Relaxed surfaces of Sc2CuLiP4Rb4 (I222)

Miller indices refer to the conventional cell with roughly a = 6.2 Å, b = 15.6 Å, c = 6.2 Å. A slab's termination, or an adsorbate's site, needn't be the most stable one. Unless it was free, the lattice is the bulk crystal's, which may come from another functional.

A (010) slab (2 Cu, 2 Li, 8 P, 8 Rb and 4 Sc atoms), relaxed in r2SCAN+rVV10:
24
Lattice="6.2925 0 0 0 6.4582 0 0 0 29.0087" pbc="T T F"
Rb 4.562 1.59 7.936
Rb 1.731 4.868 7.936
P 1.567 1.579 9.432
P 4.725 4.879 9.432
Sc 0 0 10.694
Cu 3.146 0 10.662
Sc 0 3.229 10.693
Li 3.146 3.229 10.691
P 4.749 1.585 11.962
P 1.544 4.873 11.962
Rb 1.778 1.594 13.436
Rb 4.514 4.864 13.436
Rb 4.924 1.635 15.573
Rb 1.368 4.823 15.573
P 1.603 1.644 17.047
P 4.69 4.815 17.047
Li 0 0 18.318
Sc 3.146 0 18.316
Cu 0 3.229 18.347
Sc 3.146 3.229 18.315
P 4.713 1.65 19.576
P 1.579 4.808 19.576
Rb 1.415 1.639 21.073
Rb 4.877 4.819 21.073

A (010) slab (3 Cu, 3 Li, 12 P, 12 Rb and 6 Sc atoms), relaxed in r2SCAN+rVV10 with the first 12 atoms held:
36
Lattice="6.2925 0 0 0 6.4582 0 0 0 36.6299" pbc="T T F"
Rb 4.914 1.633 15.571
Rb 1.379 4.825 15.571
P 1.595 1.647 17.047
P 4.697 4.811 17.047
Li 0 0 18.315
Sc 3.146 0 18.315
Cu 0 3.229 18.315
Sc 3.146 3.229 18.315
P 4.697 1.647 19.583
P 1.595 4.811 19.583
Rb 1.379 1.633 21.059
Rb 4.914 4.825 21.059
Rb 4.562 1.59 7.936
Rb 1.731 4.868 7.936
P 1.567 1.579 9.432
P 4.725 4.879 9.432
Sc 0 0 10.694
Cu 3.146 0 10.662
Sc 0 3.229 10.693
Li 3.146 3.229 10.691
P 4.749 1.585 11.962
P 1.544 4.873 11.962
Rb 1.778 1.594 13.436
Rb 4.514 4.864 13.436
Rb 4.514 1.594 23.194
Rb 1.778 4.864 23.194
P 1.544 1.585 24.668
P 4.749 4.873 24.668
Sc 0 0 25.936
Sc 0 3.229 25.937
Li 3.146 3.229 25.939
Cu 3.146 0 25.968
P 4.725 1.579 27.197
P 1.567 4.879 27.197
Rb 1.731 1.59 28.694
Rb 4.562 4.868 28.694
